Relaxed structures from a DFT study of Pb in place of Hf at the 180° domain wall on (010) in polar orthorhombic (Pca21) Hf0.5Zr0.5O2

They can include metastable forms and reference structures, such as a clean host or a free molecule. Learned potentials proposed many of the starting structures, and made any amorphous part.

The defect with the wall at one place (Hf27O112PbZr28), relaxed in r2SCAN+rVV10:
168
Lattice="5.0629 5.2509 0 -5.0629 5.2509 0 0.001 0.0001 35.2089" pbc="T T T"
O -1.217 1.372 0.223
O -3.765 6.504 0.226
O 1.298 6.504 0.226
O -1.217 6.623 0.223
Hf 0.076 2.802 1.153
Zr -2.457 5.073 1.159
Zr 2.606 5.073 1.159
Hf 0.076 8.053 1.153
O -3.108 3.269 2.105
O 1.954 3.269 2.105
O -0.568 4.556 2.133
O -0.568 9.807 2.134
O -0.553 1.93 2.878
O -3.098 5.897 2.902
O 1.965 5.897 2.902
O -0.554 7.181 2.877
Zr -2.431 7.703 3.846
Zr 2.632 7.703 3.846
Hf 0.1 0.169 3.854
Hf 0.1 5.42 3.854
O -1.158 3.855 4.815
O -3.705 4.013 4.813
O 1.358 4.013 4.813
O -1.158 9.106 4.815
O -1.158 1.227 5.223
O -1.158 6.478 5.223
O -3.705 6.641 5.225
O 1.358 6.641 5.225
Hf 0.097 2.791 6.183
Zr -2.434 5.08 6.189
Zr 2.629 5.08 6.19
Hf 0.097 8.042 6.183
O -3.126 3.287 7.157
O 1.937 3.288 7.158
O -0.583 4.535 7.184
O -0.583 9.785 7.184
O -0.58 1.91 7.884
O -3.123 5.912 7.91
O 1.94 5.912 7.91
O -0.58 7.16 7.884
Hf 0.101 0.164 8.881
Hf 0.101 5.415 8.883
Zr -2.429 7.706 8.875
Zr 2.633 7.706 8.875
O -3.701 4.02 9.848
O 1.363 4.018 9.849
O -1.154 3.847 9.851
O -1.153 9.097 9.851
O -1.153 1.22 10.248
O -1.153 6.472 10.249
O 1.363 6.644 10.25
O -3.699 6.644 10.251
Hf 0.102 2.788 11.216
Zr -2.431 5.081 11.223
Zr 2.635 5.079 11.222
Hf 0.103 8.04 11.215
O -3.121 3.286 12.186
O 1.94 3.286 12.193
O -0.582 4.532 12.216
O -0.581 9.783 12.221
O -0.578 1.905 12.913
O -3.121 5.91 12.946
O 1.936 5.914 12.937
O -0.582 7.159 12.914
Hf 0.1 0.159 13.923
Hf 0.101 5.416 13.907
Zr -2.428 7.705 13.911
Zr 2.637 7.703 13.903
O -1.15 3.849 14.877
O -3.699 4.006 14.876
O 1.361 4.016 14.875
O -1.156 9.097 14.889
O -1.158 1.225 15.274
O -1.146 6.474 15.282
O -3.698 6.637 15.294
O 1.366 6.64 15.282
Hf 0.109 2.798 16.239
Zr -2.413 5.068 16.246
Zr 2.611 5.089 16.258
Hf 0.11 8.027 16.251
O -3.133 3.304 17.239
O 1.935 3.293 17.233
O -0.556 4.548 17.238
O -0.598 9.782 17.191
O -0.612 1.963 17.942
O -2.993 5.928 17.981
O 1.94 5.915 17.989
O -0.546 7.194 17.982
Pb 0.132 0.167 18.936
Hf 0.086 5.42 18.966
Zr -2.418 7.733 18.962
Zr 2.612 7.705 18.967
O -1.167 3.865 19.933
O 1.35 4.028 19.934
O -3.699 3.993 19.966
O -1.184 9.06 19.995
O 1.354 6.635 20.348
O -1.18 1.268 20.378
O -1.148 6.476 20.352
O -3.675 6.664 20.368
Hf 0.092 2.81 21.312
Zr -2.418 5.093 21.334
Zr 2.624 5.082 21.322
Hf 0.096 8.031 21.333
O -3.092 3.274 22.265
O 1.953 3.28 22.275
O -0.555 4.563 22.296
O -0.556 9.808 22.3
O -0.564 1.94 23.043
O -0.578 7.18 23.049
O -3.106 5.896 23.075
O 1.947 5.901 23.065
Hf 0.074 0.18 24.015
Hf 0.075 5.431 24.028
Zr -2.464 7.704 24.016
Zr 2.608 7.701 24.012
O 1.297 9.132 24.946
O 1.296 3.883 24.952
O -1.219 4 24.952
O 3.843 4 24.953
O -1.191 1.256 25.398
O 1.325 1.376 25.4
O -1.191 6.507 25.405
O 1.326 6.625 25.396
Hf 0.031 2.805 26.329
Zr -2.5 5.076 26.334
Zr 2.567 5.076 26.335
Hf 0.032 8.057 26.327
O -1.849 3.27 27.277
O -4.389 4.561 27.305
O 0.674 4.56 27.307
O -1.847 8.521 27.279
O 0.662 1.934 28.055
O -1.857 5.898 28.08
O 3.208 5.899 28.079
O 0.663 7.184 28.053
Hf 0.014 0.173 29.029
Hf 0.013 5.424 29.029
Zr -2.518 7.704 29.022
Zr 2.545 7.704 29.022
O 1.273 3.863 29.982
O -1.243 4.009 29.98
O 3.82 4.01 29.98
O 1.273 9.114 29.982
O -1.244 1.384 30.404
O -3.79 6.488 30.402
O 1.273 6.488 30.401
O -1.244 6.635 30.404
Hf 0.014 2.798 31.354
Zr -2.517 5.079 31.36
Zr 2.546 5.079 31.36
Hf 0.014 8.049 31.354
O -1.854 3.272 32.305
O 0.664 4.558 32.33
O -1.854 8.523 32.305
O 0.665 9.809 32.33
O 0.675 1.934 33.078
O -1.846 5.894 33.106
O 3.217 5.894 33.106
O 0.675 7.185 33.078
Zr -2.496 7.699 34.048
Zr 2.567 7.699 34.048
Hf 0.034 0.178 34.054
Hf 0.034 5.429 34.055
O -1.188 3.879 34.983
O -3.735 3.998 34.986
O 1.328 3.998 34.986
O -1.188 9.13 34.983
